Relaxed structures from a DFT study of gaseous Si(OH)3; name: trihydroxosilicon

They can include metastable forms and fragments. An ion may have rearranged or come apart. Learned potentials proposed many of the starting structures.

The neutral form of Si(OH)3 (3 H, 3 O and 1 Si atoms, doublet), relaxed in ωB97X-D3(BJ):
7
pbc="F F F"
Si 0.241 0.094 0.303
O -0.779 1.341 -0.035
H -1.376 1.62 0.663
O -0.666 -1.228 0.674
H -0.195 -2.046 0.851
O 1.112 -0.242 -1.053
H 1.664 0.461 -1.404

The cation of Si(OH)3 (3 H, 3 O and 1 Si atoms, charge +1, singlet), relaxed in ωB97X-D3(BJ):
7
pbc="F F F"
Si 0 0 0
O -1.023 1.08 -0.487
H -1.951 1.168 -0.234
O -0.45 -1.102 1.017
H 0.086 -1.816 1.387
O 1.473 0.022 -0.529
H 1.864 0.647 -1.154

The anion of Si(OH)3 (3 H, 3 O and 1 Si atoms, charge -1, singlet), relaxed in ωB97X-D3(BJ):
7
pbc="F F F"
Si 0.514 0.239 0.648
O -0.491 1.601 0.335
H -1.302 1.302 -0.094
O -0.755 -0.924 0.922
H -0.617 -1.65 0.306
O 0.863 -0.37 -0.965
H 1.788 -0.199 -1.152
